Relaxed crystal structures

Ba3TaO6 (C2/m), relaxed in r2SCAN:
{"group": "C2/m", "cell": {"a": 10.619, "b": 6.17, "c": 6.361, "beta": 122.88}, "sites": [["Ba", "2a", 0, 0, 0], ["Ba", "4i", 0.2412, 0, 0.7218], ["Ta", "2d", 0, 0.5, 0.5], ["O", "4i", 0.2928, 0, 0.1888], ["O", "8j", 0.064, 0.2738, 0.3538]]}

Fe6CoSi (P4/mmm), relaxed in revTPSS:
{"group": "P4/mmm", "cell": {"a": 3.942, "c": 5.579}, "sites": [["Fe", "1a", 0, 0, 0], ["Fe", "1d", 0.5, 0.5, 0.5], ["Fe", "4i", 0, 0.5, 0.2511], ["Co", "1b", 0, 0, 0.5], ["Si", "1c", 0.5, 0.5, 0]]}

VF2 (P42/mnm), relaxed in r2SCAN:
{"group": "P4_2/mnm", "cell": {"a": 4.817, "c": 3.2}, "sites": [["V", "2a", 0, 0, 0], ["F", "4f", 0.3037, 0.3037, 0]]}

Ni2CrSe4 (Imma), relaxed in r2SCAN:
{"group": "Imma", "cell": {"a": 7.116, "b": 7.243, "c": 10.166}, "sites": [["Ni", "4a", 0, 0, 0], ["Ni", "4e", 0, 0.25, 0.6256], ["Cr", "4c", 0.25, 0.25, 0.25], ["Se", "8h", 0, 0.0098, 0.2405], ["Se", "8i", 0.2347, 0.25, 0.0041]]}

Ni2CrSe4 (C2/m), relaxed in r2SCAN:
{"group": "I2/m", "cell": {"a": 6.298, "b": 3.562, "c": 11.244, "beta": 92.1}, "sites": [["Cr", "2a", 0, 0, 0], ["Ni", "4i", 0.9747, 0, 0.2628], ["Se", "4i", 0.3379, 0, 0.3668], ["Se", "4i", 0.3286, 0, 0.8765]]}

Pd2CrSe4 (C2/m), relaxed in r2SCAN:
{"group": "I2/m", "cell": {"a": 6.502, "b": 3.717, "c": 11.226, "beta": 92.26}, "sites": [["Cr", "2a", 0, 0, 0], ["Pd", "4i", 0.969, 0, 0.2637], ["Se", "4i", 0.3392, 0, 0.3722], ["Se", "4i", 0.3308, 0, 0.8877]]}
